Relaxed point defects in Ba2GaSmS5 (Ima2)

Each is one defect in a periodic cell, named by the atoms that it adds and removes. Nearby atoms may have rearranged, and its site needn't be the most stable one. Unless it was free, the lattice is the bulk crystal's, which may come from another functional.

Ga in place of one S atom (Ba16Ga9S39Sm8, charge -2, atomic moments summing to 0.5 μB), loosely relaxed in r2SCAN:
72
Lattice="0 -8.2469 8.102 0 8.2469 8.102 -13.5887 0 0" pbc="T T T"
S -3.395 0.065 0.065
Ba -10.19 -1.396 2.664
S -12.195 1.36 2.838
S -8.196 1.357 2.845
Ba -3.394 1.374 2.78
S -5.331 -1.302 2.907
S -1.464 -1.305 2.904
S -3.4 -3.864 3.96
Ga -13.586 0.01 4.039
Ga -6.797 0.011 4.042
S -10.197 3.854 4.062
Sm -10.192 1.302 5.18
Sm -3.394 -1.387 5.331
S -12.057 -1.038 5.275
S -8.321 -1.048 5.275
S -1.49 1.049 5.334
S -5.304 1.05 5.336
Ba -3.394 -5.35 6.791
Ba -10.194 -2.884 6.794
S -5.403 -2.801 6.825
S -1.381 -2.807 6.796
Ba -3.395 2.953 6.76
Ba -10.195 5.212 6.815
S -8.252 -5.521 7.048
S -1.651 5.75 7.002
S -5.147 5.76 6.999
S -12.134 -5.521 7.056
S -11.746 2.022 7.392
S -8.633 2.033 7.382
Ga -13.446 4.015 7.537
Ga -6.932 4.016 7.543
S -3.397 -0.277 8.049
S -10.191 -8.054 8.083
Ga -13.581 -4.091 8.065
Ga -6.805 -4.1 8.066
Ba -6.583 -0.079 8.138
Ba -0.216 -0.084 8.138
Ga -10.19 0.276 8.065
Ba -6.781 8.211 8.129
Ba -0.01 8.2 8.129
S -5.353 3.145 9.177
S -1.437 3.135 9.175
S -12.102 5.066 9.299
S -8.282 5.063 9.298
Sm -3.403 5.603 9.262
Sm -10.191 -5.538 9.429
S -5.264 -5.003 9.402
S -1.54 -4.98 9.403
S -12.076 -3.059 9.358
S -8.308 -3.068 9.363
Sm -3.409 -2.716 9.528
Sm -10.19 2.94 9.657
Ba -3.398 1.441 10.756
Ba -10.189 -1.364 10.971
S -5.376 -1.24 10.964
S -1.419 -1.249 10.958
S -12.066 1.299 11.112
S -8.32 1.296 11.109
Ba -6.735 4.118 11.978
Ba -0.064 4.117 11.971
S -3.402 -3.811 12.138
Ba -6.718 -3.981 12.207
Ba -0.073 -3.981 12.2
Ga -13.568 0.013 12.194
Ga -6.82 0.015 12.201
S -10.193 3.908 12.275
S -5.334 1.168 13.383
S -1.465 1.16 13.385
S -12.114 -1.099 13.484
S -8.271 -1.101 13.489
Sm -10.199 1.348 13.542
Sm -3.396 -1.188 13.574

Ga in place of one Ba atom (Ba15Ga9S40Sm8, charge +1), loosely relaxed in r2SCAN:
72
Lattice="0 -8.2469 8.102 0 8.2469 8.102 -13.5887 0 0" pbc="T T T"
Ba -6.767 -0.042 0.053
Ba -0.026 -0.049 0.052
Ba -10.19 -1.275 2.712
Ba -3.395 1.318 2.781
S -12.122 1.407 2.847
S -5.42 -1.253 2.932
S -1.382 -1.259 2.941
S -8.263 1.409 2.853
Ba -6.793 -3.965 4.083
Ba -0.008 -3.961 4.083
S -3.403 -3.863 4.104
Ga -13.543 0.102 4.103
Ga -6.842 0.105 4.106
Sm -10.195 1.614 5.12
S -11.946 -0.788 5.399
S -8.435 -0.793 5.4
S -5.303 1.066 5.378
S -1.487 1.071 5.378
Sm -3.391 -1.31 5.492
S -5.603 5.423 6.703
S -1.179 5.42 6.684
Ba -3.398 -5.495 6.751
Ba -10.192 -2.819 6.839
Ba -3.394 2.924 6.786
Ba -10.194 5.422 6.816
S -12.142 -5.527 6.911
S -8.237 -5.533 6.909
S -5.391 -2.769 6.931
S -1.403 -2.771 6.935
S -11.988 2.62 7.11
S -8.389 2.617 7.1
Ga -13.528 4.083 8.05
Ga -13.555 -4.163 8.063
Ga -6.824 -4.167 8.059
S -3.4 -0.195 8.077
Ga -6.857 4.076 8.052
S -3.392 7.853 8.134
Ba -13.552 -0.063 8.182
Ba -6.827 -0.063 8.187
Sm -10.189 -5.531 9.237
S -10.191 -0.323 9.245
S -5.266 -5.197 9.287
S -1.528 -5.191 9.286
S -12.095 5.202 9.34
S -8.293 5.197 9.336
S -12.028 -3.179 9.354
S -8.346 -3.184 9.35
Sm -3.399 -2.737 9.39
S -5.252 3.225 9.36
S -1.547 3.238 9.359
Sm -10.187 2.651 9.628
Sm -3.409 5.494 9.66
S -1.419 -1.323 10.845
S -5.37 -1.323 10.854
Ba -3.398 1.29 10.853
Ga -10.192 -1.71 11.108
S -12.33 1.679 11.136
S -8.056 1.679 11.144
S -10.192 -4.095 11.945
Ba -6.751 -4.063 12.001
Ba -0.045 -4.068 11.995
Ga -13.569 0.015 11.995
Ga -6.815 0.015 11.999
S -3.399 -3.876 12.063
S -10.196 4.008 12.138
S -11.844 -1.188 12.814
S -8.535 -1.194 12.818
Sm -10.19 1.39 13.292
S -5.315 0.79 13.474
S -1.48 0.794 13.47
Sm -3.397 -1.462 13.551
S -10.191 0.157 15.999

Ga in place of one Sm atom (Ba16Ga9S40Sm7, charge -2), loosely relaxed in r2SCAN:
72
Lattice="0 -8.2469 8.102 0 8.2469 8.102 -13.5887 0 0" pbc="T T T"
S -12.368 1.319 2.648
S -8.014 1.316 2.652
Ba -3.399 1.311 2.748
S -5.278 -1.336 2.928
S -1.513 -1.339 2.925
Ba -10.188 -1.074 2.89
S -10.189 3.999 3.949
Ga -6.792 0.003 4.021
Ga -0.001 0.006 4.015
Ba -13.58 -4.074 4.05
Ba -6.798 -4.077 4.05
S -3.402 -3.902 4.082
Ba -13.522 4.066 4.064
Ba -6.859 4.066 4.066
S -12.274 -1.28 5.258
S -8.103 -1.287 5.264
S -1.492 1.046 5.324
S -5.304 1.051 5.328
Sm -3.395 -1.378 5.388
Ga -10.188 1.182 5.797
Ba -3.397 -5.403 6.804
Ba -10.193 -2.822 6.773
Ba -3.394 2.849 6.818
Ba -10.194 5.374 6.783
S -12.232 -5.443 6.858
S -8.153 -5.445 6.865
S -5.293 -2.724 7.022
S -1.501 -2.729 7.018
S -12.154 2.803 7.024
S -8.237 2.798 7.028
S -5.365 5.466 6.958
S -1.432 5.467 6.964
S -10.191 -7.966 8.075
Ga -6.766 -4.113 8.064
Ga -0.028 -4.115 8.064
S -3.395 -0.171 8.098
Ba -13.562 0.007 8.07
Ba -6.819 0.011 8.072
Ga -13.56 4.149 8.15
Ga -6.824 4.148 8.144
S -3.4 8.033 8.094
S -10.191 0.176 8.159
S -12.085 -3.118 9.339
S -8.296 -3.114 9.339
S -5.238 -5.065 9.382
S -1.558 -5.067 9.38
S -5.27 3.154 9.407
S -1.526 3.162 9.418
S -12.054 5.233 9.409
S -8.326 5.232 9.408
Sm -3.399 -2.713 9.452
Sm -10.189 2.772 9.471
Sm -3.396 5.525 9.467
Sm -10.184 -5.475 9.585
Ba -10.191 -1.298 10.86
Ba -3.399 1.291 10.863
S -5.378 -1.367 11.01
S -1.415 -1.371 11.011
S -12.178 1.366 10.989
S -8.209 1.366 10.995
Ga -6.793 0.007 12.133
Ga -0.003 0.009 12.131
S -10.192 3.881 12.126
S -3.397 -3.894 12.166
S -12.067 -0.989 13.421
S -8.316 -0.992 13.423
S -5.26 0.988 13.423
S -1.537 0.985 13.423
Sm -3.394 -1.401 13.524
Sm -10.194 1.406 13.536
Ba -13.58 -0.025 16.169
Ba -6.804 -0.027 16.169

Ga in place of one Sm atom (Ba16Ga9S40Sm7, charge -1, atomic moments summing to 0.7 μB), loosely relaxed in r2SCAN:
72
Lattice="0 -8.2469 8.102 0 8.2469 8.102 -13.5887 0 0" pbc="T T T"
S -12.398 1.317 2.572
S -7.983 1.312 2.574
Ba -3.4 1.297 2.737
Ba -10.19 -1.057 2.855
S -5.291 -1.357 2.966
S -1.498 -1.359 2.957
Ga -6.791 0.039 4
Ga -0.001 0.039 3.994
Ba -13.575 -4.053 4.073
Ba -6.804 -4.054 4.075
S -3.397 -3.916 4.074
S -10.187 3.728 4.057
Ba -13.569 4.042 4.057
Ba -6.811 4.044 4.058
S -12.174 -1.079 5.293
S -8.205 -1.086 5.296
S -5.305 1.086 5.31
S -1.492 1.078 5.305
Sm -3.394 -1.383 5.383
Ga -10.192 1.315 6.018
Ba -3.396 -5.4 6.795
Ba -10.194 -2.829 6.767
Ba -3.394 2.853 6.814
Ba -10.194 5.377 6.803
S -12.224 -5.443 6.851
S -8.163 -5.446 6.861
S -5.374 5.443 6.942
S -5.341 -2.727 6.977
S -1.451 -2.727 6.979
S -12.137 2.796 7.048
S -1.426 5.446 6.956
S -8.255 2.789 7.066
S -10.192 -7.992 8.041
Ga -6.78 -4.118 8.076
Ga -0.013 -4.12 8.077
S -3.397 -0.178 8.076
Ba -6.761 0.03 8.076
Ba -0.034 0.032 8.075
S -10.196 0.214 8.124
S -3.401 8.01 8.092
Ga -13.57 4.156 8.165
Ga -6.812 4.158 8.163
S -1.57 -5.052 9.368
S -5.225 -5.049 9.368
S -12.057 -3.151 9.367
S -8.324 -3.146 9.366
Sm -3.398 -2.713 9.444
S -5.276 3.143 9.417
S -1.515 3.141 9.424
S -12.057 5.23 9.417
S -8.321 5.233 9.417
Sm -10.184 -5.542 9.546
Sm -10.188 2.83 9.529
Sm -3.394 5.516 9.488
Ba -10.191 -1.319 10.864
Ba -3.399 1.283 10.859
S -5.383 -1.366 10.985
S -1.41 -1.369 10.985
S -12.158 1.354 10.991
S -8.228 1.351 10.994
Ga -6.796 -0.006 12.123
Ga 0 -0.004 12.122
S -10.191 3.911 12.142
S -3.395 -3.888 12.155
S -12.066 -1.036 13.391
S -8.318 -1.039 13.392
S -5.265 0.976 13.414
S -1.533 0.974 13.414
Sm -3.395 -1.411 13.516
Sm -10.195 1.396 13.529
Ba -6.792 -0.049 16.135
Ba -0.004 -0.045 16.137
